Relaxed structures: Tl on CdZnTe2(110)

The contact is strained to fit the semiconductor's face, in one or more orientations, and the learned potential PET-MAD chose the terminations. DFT then relaxed each cell, with the semiconductor's middle held.

A periodic cell with two interfaces (Cd18Te41Tl37Zn17), relaxed in r2SCAN:
113
Lattice="4.4678 6.3763 0 -8.9355 6.3763 0 4.3442 -0.0504 42.9275" pbc="T T T"
Zn -4.468 6.376 1.117
Zn 0 6.376 1.117
Zn 4.468 6.376 1.117
Te -6.702 7.841 1.117
Te -2.234 7.841 1.117
Te 2.234 7.841 1.117
Cd -2.234 3.188 3.351
Cd 2.234 3.188 3.351
Te -4.468 4.912 3.351
Te 0 4.912 3.351
Cd -2.234 9.565 3.351
Te -4.468 11.288 3.351
Zn -4.468 6.376 5.585
Zn 0 6.376 5.585
Zn 4.468 6.376 5.585
Te -6.702 7.841 5.585
Te -2.234 7.841 5.585
Te 2.234 7.841 5.585
Cd -2.239 3.176 7.826
Cd 2.248 3.162 7.846
Te -4.471 4.894 7.779
Te 0.004 4.886 7.774
Cd -2.24 9.551 7.832
Te -4.466 11.282 7.815
Zn -0.021 6.413 9.928
Zn -4.472 6.353 9.991
Te 2.247 7.813 10.045
Zn 4.486 6.345 10.058
Te -6.699 7.837 10.093
Te -2.256 7.842 10.072
Te -0.007 4.867 12.12
Te -4.489 4.891 12.177
Cd -2.307 3.166 12.273
Te 4.476 4.91 12.299
Cd 2.289 3.148 12.373
Cd -2.229 9.539 12.359
Zn -0.045 6.775 13.883
Zn 4.442 6.374 14.525
Te 2.184 7.896 14.626
Te 2.033 1.654 14.72
Te -2.151 7.951 14.712
Tl -4.53 5.815 15.168
Tl -0.235 4.039 15.718
Te 4.557 5.044 16.827
Tl 0.564 8.828 17.586
Tl 2.795 2.46 17.749
Tl -2.857 8.354 17.846
Tl 1.542 5.606 18.028
Tl -0.474 1.635 18.099
Tl -1.393 11.822 18.211
Te -2.177 5.1 18.292
Tl 0.18 3.809 20.694
Tl 1.3 0.574 20.912
Tl 3.569 3.928 20.903
Tl -4.264 7.001 20.932
Tl 2.381 7.034 20.85
Tl -2.125 10.075 20.888
Tl -0.938 6.946 21.046
Tl -3.182 3.81 21.092
Tl 3.597 8.513 23.534
Tl 1.287 5.392 23.561
Tl 2.433 2.225 23.711
Tl -1.002 11.714 23.662
Tl -3.083 8.58 23.769
Tl 4.674 5.347 23.885
Tl 0.3 8.637 23.951
Tl -2.057 5.361 24.074
Tl 0.227 3.663 26.326
Tl 2.5 6.766 26.425
Tl -4.345 6.971 26.48
Tl -2.086 10.239 26.607
Tl -0.853 7.086 26.682
Tl 3.489 3.694 26.809
Tl 5.812 7.023 26.767
Tl 1.468 9.932 27.271
Te -2.573 6.156 29.146
Tl 0.617 4.925 29.563
Tl -3.711 9.152 29.673
Tl 4.17 6.258 29.795
Tl -1.1 11.664 29.902
Te 1.689 8.238 30.144
Te 2.177 1.928 30.179
Tl -1.076 7.677 31.535
Cd 2.103 9.51 32.669
Cd 2.164 3.07 32.772
Te -0.118 4.854 32.863
Te 4.302 4.944 32.854
Te -0.058 11.365 32.926
Cd -2.343 9.887 33.404
Te 2.091 7.846 35.022
Te 2.066 1.44 35.078
Zn -0.061 6.282 35.106
Zn 4.287 6.337 35.113
Zn -4.649 6.364 35.16
Te -2.353 7.741 35.173
Cd 2.11 3.138 37.343
Te -0.124 4.861 37.343
Te 4.344 4.861 37.343
Cd -2.357 9.514 37.343
Cd 2.11 9.514 37.343
Te -0.124 11.238 37.343
Te 2.11 1.414 39.577
Zn -4.591 6.326 39.577
Zn -0.124 6.326 39.577
Zn 4.344 6.326 39.577
Te -2.357 7.791 39.577
Te 2.11 7.791 39.577
Cd 2.11 3.138 41.811
Te -0.124 4.861 41.811
Te 4.344 4.861 41.811
Cd -2.357 9.514 41.811
Cd 2.11 9.514 41.811
Te -0.124 11.238 41.811

A periodic cell with two interfaces (Cd21Te49Tl58Zn20), relaxed in r2SCAN:
148
Lattice="0 6.3763 0 -17.8711 0 0 -3.9767 1.636 41.9217" pbc="T T T"
Te -15.637 1.465 1.117
Te -11.169 1.465 1.117
Te -6.702 1.465 1.117
Te -2.234 1.465 1.117
Zn -17.871 6.376 1.117
Zn -13.403 6.376 1.117
Zn -8.935 6.376 1.117
Zn -4.468 6.376 1.117
Cd -15.637 3.188 3.351
Cd -11.169 3.188 3.351
Cd -6.702 3.188 3.351
Cd -2.234 3.188 3.351
Te -17.871 4.912 3.351
Te -13.403 4.912 3.351
Te -8.935 4.912 3.351
Te -4.468 4.912 3.351
Te -15.637 1.464 5.585
Te -11.169 1.464 5.585
Te -6.702 1.464 5.585
Te -2.234 1.464 5.585
Zn -17.871 6.376 5.585
Zn -13.403 6.376 5.585
Zn -8.935 6.376 5.585
Zn -4.468 6.376 5.585
Te -8.948 4.788 7.695
Te -17.872 4.912 7.823
Te -13.412 4.898 7.809
Te -4.446 4.908 7.78
Cd -11.264 3.109 7.882
Cd -6.624 3.145 7.863
Cd -2.208 3.15 7.877
Cd -15.651 3.158 7.871
Zn -8.937 6.633 9.502
Zn -4.496 6.409 9.966
Te -15.584 1.473 10.121
Te -2.244 1.476 10.148
Zn -13.425 6.276 10.086
Zn -17.811 6.389 10.058
Te -11.134 1.46 10.182
Te -6.774 1.518 10.176
Tl -9.011 3.851 11.439
Te -4.764 4.833 12.059
Cd -2.277 3.391 12.285
Te -13.227 4.856 12.328
Te -17.848 5.043 12.34
Tl -15.774 2.824 12.95
Tl -12.209 1.848 13.349
Tl -5.706 2.053 13.387
Te -9.016 2.373 14.238
Tl -7.53 5.619 14.221
Tl -10.775 5.254 14.519
Tl -15.259 6.229 14.468
Te -2.334 2.267 14.957
Tl -3.969 5.799 14.975
Tl -18.816 5.267 15.525
Tl -14.033 3.146 16.2
Tl -17.532 1.958 16.884
Tl -12.661 6.437 16.98
Tl -7.62 3.763 17.102
Tl -6.027 0.74 17.184
Tl -10.903 3.005 17.294
Tl -4.194 3.474 17.36
Tl -9.277 6.564 17.506
Tl -16.11 5.205 17.615
Tl -2.824 6.529 18.399
Tl -14.717 1.448 18.988
Tl -19.365 3.315 19.208
Tl -13.145 4.372 19.422
Tl -7.738 1.964 19.932
Tl -6.033 5.185 19.88
Tl -9.814 4.55 19.979
Tl -11.414 1.098 20.078
Tl -17.793 6.765 20.245
Tl -4.467 2.026 20.423
Tl -16.398 3.684 20.465
Tl -2.809 5.238 21.397
Tl -14.549 6.094 21.774
Tl -13.098 2.836 22.306
Tl -8.226 6.193 22.321
Tl -19.759 2.18 22.478
Tl -9.641 2.842 22.654
Tl -6.205 3.513 22.888
Tl -16.334 2.127 23.106
Tl -11.523 5.787 23.193
Tl -5.044 6.626 23.242
Tl -17.456 5.198 23.364
Tl -2.599 4.866 24.695
Tl -7.636 1.643 25.174
Tl -11.267 2.156 25.338
Tl -8.838 4.861 25.313
Tl -14.827 6.872 25.337
Tl -18.587 1.16 25.431
Tl -14.022 3.746 25.359
Tl -3.956 2.033 25.623
Tl -5.586 4.876 26.335
Tl -17.232 3.887 26.582
Tl -11.696 5.487 26.783
Te -6.054 1.398 27.939
Te -16.706 6.805 27.892
Tl -13.152 1.759 28.334
Tl -20.219 6.629 28.437
Tl -9.31 7.153 28.631
Tl -14.376 4.867 28.787
Tl -7.496 4.325 28.902
Te -19.772 3.499 29.211
Te -10.591 3.634 29.204
Tl -16.761 2.769 30.079
Tl -4.77 2.921 30.364
Cd -19.601 4.774 31.743
Te -12.879 6.703 31.734
Cd -10.698 4.872 31.788
Te -8.474 6.662 31.836
Te -17.439 6.6 31.918
Te -3.927 6.625 31.877
Cd -6.227 5.08 32.18
Cd -15.098 5.148 32.253
Te -10.696 3.149 34.047
Zn -17.442 1.624 34.128
Zn -12.868 1.598 34.062
Zn -8.507 1.632 34.105
Zn -3.939 1.629 34.124
Te -19.624 3.15 34.067
Te -15.148 3.063 34.094
Te -6.223 3.069 34.127
Cd -19.614 4.824 36.337
Cd -15.146 4.824 36.337
Cd -10.678 4.824 36.337
Cd -6.211 4.824 36.337
Te -17.38 6.548 36.337
Te -12.912 6.548 36.337
Te -8.445 6.548 36.337
Te -3.977 6.548 36.337
Zn -17.38 1.636 38.571
Zn -12.912 1.636 38.571
Zn -8.445 1.636 38.571
Zn -3.977 1.636 38.571
Te -19.614 3.101 38.571
Te -15.146 3.101 38.571
Te -10.678 3.101 38.571
Te -6.211 3.101 38.571
Cd -19.614 4.824 40.805
Cd -15.146 4.824 40.805
Cd -10.678 4.824 40.805
Cd -6.211 4.824 40.805
Te -17.38 6.548 40.805
Te -12.912 6.548 40.805
Te -8.445 6.548 40.805
Te -3.977 6.548 40.805

A periodic cell with two interfaces (Cd24Te51Tl52Zn20), relaxed in r2SCAN:
147
Lattice="8.9355 0 0 0 12.7527 0 -1.5337 -4.8628 41.2874" pbc="T T T"
Zn 0 0 1.117
Zn 4.468 0 1.117
Te 2.234 1.464 1.117
Te 6.702 1.464 1.117
Zn 0 6.376 1.117
Zn 4.468 6.376 1.117
Te 2.234 7.841 1.117
Te 6.702 7.841 1.117
Cd 2.234 3.188 3.351
Cd 6.702 3.188 3.351
Te 0 4.912 3.351
Te 4.468 4.912 3.351
Cd 2.234 9.565 3.351
Cd 6.702 9.565 3.351
Te 0 11.288 3.351
Te 4.468 11.288 3.351
Zn 0 0 5.585
Zn 4.468 0 5.585
Te 2.234 1.464 5.585
Te 6.702 1.464 5.585
Zn 0 6.376 5.585
Zn 4.468 6.376 5.585
Te 2.234 7.841 5.585
Te 6.702 7.841 5.585
Te 4.484 4.833 7.743
Cd 2.245 9.668 7.72
Te -0.011 4.848 7.774
Cd 6.704 9.591 7.798
Te -0.014 11.322 7.816
Te 4.494 11.332 7.829
Cd 2.231 3.122 7.897
Cd 6.709 3.074 7.915
Zn -0.048 6.37 9.926
Zn 4.546 6.366 9.876
Te 2.252 7.8 9.855
Te 6.71 7.878 10.038
Zn -0.109 -0.002 10.073
Zn 4.614 -0.019 10.111
Te 2.246 1.383 10.152
Te 6.719 1.574 10.284
Cd 2.264 9.871 11.687
Te 4.386 5.032 12.14
Cd 2.183 3.182 12.313
Te 0.184 5.186 12.269
Te -0.044 11.24 12.301
Cd 6.678 9.415 12.424
Te 4.521 11.276 12.37
Tl 5.047 1.78 13.504
Tl 2.441 7.177 13.464
Tl 8.355 1.67 13.666
Cd 6.712 5.297 13.713
Te 6.695 7.919 14.833
Te 2.277 2.512 15.11
Tl 1.877 -0.812 15.168
Tl 7.522 -1.586 15.978
Te 6.531 3.58 15.991
Tl 4.05 5.648 16.131
Tl 4.215 9.623 16.081
Tl 0.501 5.098 16.235
Tl 0.753 8.517 16.303
Tl 4.902 0.344 16.732
Tl -0.193 1.259 17.185
Tl 6.661 9.058 18.442
Tl 0.906 -1.982 18.72
Tl 3.42 7.847 18.862
Tl 2.434 1.094 19.035
Tl 6.093 5.813 19.037
Tl 2.788 4.446 19.058
Tl 6.952 -0.465 19.345
Tl 5.449 2.445 19.344
Tl -0.42 3.76 19.288
Tl 4.023 -1.756 19.355
Tl 0.276 7.22 19.371
Tl -0.038 1.205 21.206
Tl -0.799 10.128 21.521
Tl 4.152 5.897 21.821
Tl 1.047 5.024 21.884
Tl 1.905 8.511 21.92
Tl 5.054 9.303 21.88
Tl 2.401 -0.846 22.069
Tl 3.245 2.528 22.065
Tl 7.31 6.742 22.212
Tl 5.665 0.178 22.251
Tl 6.542 3.468 22.288
Tl -0.488 -0.531 24.021
Tl 0.277 2.793 24.153
Tl 1.174 6.615 24.67
Tl 4.389 7.504 24.668
Tl 7.62 8.742 24.698
Tl 1.803 -2.772 24.842
Tl 5.086 -1.836 24.862
Tl 2.981 0.757 24.907
Tl 6.196 1.667 25.331
Tl 3.475 4.089 25.433
Tl 6.835 5.167 25.402
Tl 0.476 1.335 27.094
Te 0.654 4.569 27.179
Tl 7.556 -1.499 27.303
Tl 2.757 -1.26 27.668
Tl 3.019 7.176 27.998
Tl 7.302 7.258 28.097
Tl 5.259 0.747 28.508
Te 5.146 3.987 28.487
Te 5.149 -3.065 28.633
Te 0.712 -3.328 28.749
Tl 2.386 3.131 29.739
Tl -1.004 3.196 29.758
Cd 5.18 -1.761 31.147
Cd 0.698 -1.71 31.087
Te 2.956 0.049 31.177
Te 7.393 0.052 31.156
Cd 5.151 4.853 31.294
Te 2.944 6.581 31.26
Te 7.382 6.566 31.288
Cd 0.708 5.115 31.883
Te 0.701 -3.334 33.435
Zn 2.987 1.425 33.427
Zn 7.348 1.415 33.415
Te 5.17 2.978 33.412
Te 5.165 -3.365 33.462
Te 0.699 2.881 33.514
Zn 2.928 7.951 33.521
Zn 7.406 7.966 33.534
Cd 0.7 -1.675 35.703
Cd 5.168 -1.675 35.703
Te 2.934 0.049 35.703
Te 7.402 0.049 35.703
Cd 0.7 4.702 35.703
Cd 5.168 4.702 35.703
Te 2.934 6.425 35.703
Te 7.402 6.425 35.703
Te 0.7 -3.398 37.937
Te 5.168 -3.398 37.937
Zn 2.934 1.513 37.937
Zn 7.402 1.513 37.937
Te 0.7 2.978 37.937
Te 5.168 2.978 37.937
Zn 2.934 7.89 37.937
Zn 7.402 7.89 37.937
Cd 0.7 -1.675 40.17
Cd 5.168 -1.675 40.17
Te 2.934 0.049 40.17
Te 7.402 0.049 40.17
Cd 0.7 4.702 40.17
Cd 5.168 4.702 40.17
Te 2.934 6.425 40.17
Te 7.402 6.425 40.17

A periodic cell with two interfaces (Cd12Te26Tl25Zn10), relaxed in r2SCAN:
73
Lattice="0 6.3763 0 -8.9355 0 0 1.1861 -2.8472 41.6417" pbc="T T T"
Zn -4.468 0 1.117
Zn 0 0 1.117
Te -6.702 1.464 1.117
Te -2.234 1.464 1.117
Cd -6.702 3.188 3.351
Cd -2.234 3.188 3.351
Te -4.468 4.912 3.351
Te 0 4.912 3.351
Zn -4.468 0 5.585
Zn 0 0 5.585
Te -6.702 1.464 5.585
Te -2.234 1.464 5.585
Cd -6.708 3.196 7.809
Cd -2.228 3.193 7.822
Te -4.467 4.913 7.795
Te -0.003 4.918 7.811
Zn -4.419 0.025 10.004
Te -6.729 1.424 10.014
Zn -0.068 -0.059 10.087
Te -2.22 1.515 10.079
Cd -6.784 3.528 11.857
Te -4.403 4.938 12.21
Cd -2.078 3.193 12.375
Te -0.018 5.113 12.422
Tl -5.254 1.345 13.69
Te -2.208 1.74 14.83
Tl -8.035 2.894 15.314
Tl -3.672 4.904 15.56
Te -6.536 0.138 16.378
Tl -0.578 -0.779 16.699
Tl -4.103 2.004 17.546
Tl -0.522 2.155 18.464
Tl -6.55 3.979 18.56
Tl -3.429 -0.975 19.02
Tl -0.095 -0.86 20.125
Tl -6.125 0.835 20.125
Tl -2.875 2.497 20.714
Tl 0.436 2.589 21.693
Tl -5.457 4.229 21.816
Tl -2.584 -0.385 22.124
Tl -8.053 -0.445 23.182
Tl -5.083 1.337 23.456
Tl -2.071 3.192 23.916
Tl -7.63 2.929 24.973
Tl -4.74 -1.524 25.109
Tl -1.696 0.139 25.247
Tl -7.375 -0.23 26.505
Tl -3.874 2.029 26.94
Te -0.973 3.954 27.302
Tl -6.689 2.879 28.449
Tl -0.847 1.015 28.465
Te -5.111 -0.756 28.886
Tl -2.291 -1.575 30.061
Cd -5.599 0.327 31.428
Te -7.769 2.148 31.553
Te -3.357 2.163 31.555
Cd -1.103 0.622 32.023
Te -5.517 -1.321 33.763
Zn -7.679 3.511 33.816
Zn -3.341 3.517 33.815
Te -1.039 -1.443 33.88
Cd -5.516 0.341 36.057
Cd -1.048 0.341 36.057
Te -7.749 2.065 36.057
Te -3.282 2.065 36.057
Te -5.516 -1.383 38.291
Te -1.048 -1.383 38.291
Zn -7.749 3.529 38.291
Zn -3.282 3.529 38.291
Cd -5.516 0.341 40.525
Cd -1.048 0.341 40.525
Te -7.749 2.065 40.525
Te -3.282 2.065 40.525
